Relaxed surfaces of TaYLa2Se2O5 (Cmcm)

Miller indices refer to the conventional cell with roughly a = 5.8 Å, b = 24.1 Å, c = 5.8 Å. A slab's termination, or an adsorbate's site, needn't be the most stable one. Unless it was free, the lattice is the bulk crystal's, which may come from another functional.

A (010) slab (4 La, 10 O, 4 Se, 2 Ta and 2 Y atoms), relaxed in r2SCAN:
22
Lattice="5.7908 0 0 0 5.7929 0 0 0 25.9873" pbc="T T F"
Se 0 4.345 7.768
Se 2.895 1.448 7.851
La 0 1.448 8.857
La 2.895 4.345 8.857
O 1.368 2.977 10.455
O 4.423 2.977 10.455
O 1.368 5.713 10.455
O 4.423 5.713 10.455
Ta 0 4.345 10.906
Y 2.895 1.448 11.099
O 0 4.345 12.729
O 2.895 1.448 13.259
Y 0 4.345 14.888
Ta 2.895 1.448 15.082
O 1.528 0.08 15.532
O 4.263 0.08 15.532
O 1.528 2.816 15.532
O 4.263 2.816 15.532
La 0 1.448 17.13
La 2.895 4.345 17.13
Se 0 4.345 18.136
Se 2.895 1.448 18.22
